Cd3SbBr2Cl (Pm)

Cd3SbBr2Cl was modelled from Cd3SbBr3 (Pm; itself a constructed crystal) by replacing 33.3% of the Br by Cl in an ordered pattern.

Method
Our DFT code relaxed the cell in HSE06, with our DFT code's soft PAW datasets, plane waves to 420 eV, Gaussian smearing of 0.02 eV, and energies, forces and stresses corrected to twice the k-points along each axis by r2SCAN's change. That geometry also served for G0W0@r2SCAN (VASP).

Computing times, on virtual CPUs of a shared Intel Xeon server
Method | k-points | One run
HSE06 (our DFT code) | 2×3×2 | 2 min on 1 CPU
r2SCAN (our DFT code) | 4×5×3 | 1.9 min on 1 CPU
SCAN (VASP) | 4×5×3 | not given
TASK (VASP) | 4×5×3 | not given
DD-PBE0 (VASP) | 2×3×2 | not given
G0W0@r2SCAN (VASP) | 2×3×2 | not given
evGW@r2SCAN (VASP) | 1×2×1 | not given
One run is the wall time to compute the 7-atom cell from scratch, at fixed geometry with those k-points, plus any analysis of its bands, orbitals and charges, which differs between methods. One run of DD-PBE0 (VASP) leaves out the run for its permittivity. Semilocal runs correct the energies, forces and stresses of HSE06 (our DFT code) for a coarse k-mesh, and a single run's time leaves them out.

The G0W0@r2SCAN gap is rough, as its basis and k-mesh aren't fully converged. Spin-orbit coupling is left out of the properties listed below, though the crystal holds Sb. The formation energy's elemental references include the Br2 molecule. The HSE06 k-mesh is coarse, which can put its gap about 0.05 eV off.

Structure
Monoclinic, Pm (No. 6), with a = 7.510 Å, b = 4.713 Å, c = 7.688 Å, β = 92.9°
Cl 1a (0.866, 0, 0.300)
Br 1b (0.839, 1/2, 0.868), 1b (0.461, 1/2, 0.441)
Cd 1a (0.999, 0, 0.007), 1a (0.532, 0, 0.251), 1b (0.460, 1/2, 0.799)
Sb 1a (0.350, 0, 0.936)

Stability
At 0 K, HSE06 finds no imaginary vibration at the zone centre.

Properties
Method | Band gap (eV) | Formation energy (eV/atom) | Volume per atom (Å³)
HSE06 | 1.33 | −0.758 | 38.82
G0W0@r2SCAN | 1.75 | n/a | n/a

In HSE06 the gap is direct. evGW@r2SCAN tends to overestimate gaps. The self-consistent evGW@r2SCAN in the program VASP gives a band gap of 1.62 eV. PBEsol+D3(BJ) in the program Quantum ESPRESSO disagrees on the band gap, giving 0.48 eV. Local-orbital PBEsol+D3(BJ) in the program GPAW disagrees on the band gap, giving 0.53 eV. VdW-DF-cx in the program VASP has no result, as it relaxes the crystal to another structure. Local-orbital vdW-DF-cx in the program SIESTA has no result, as it relaxes the crystal to another structure.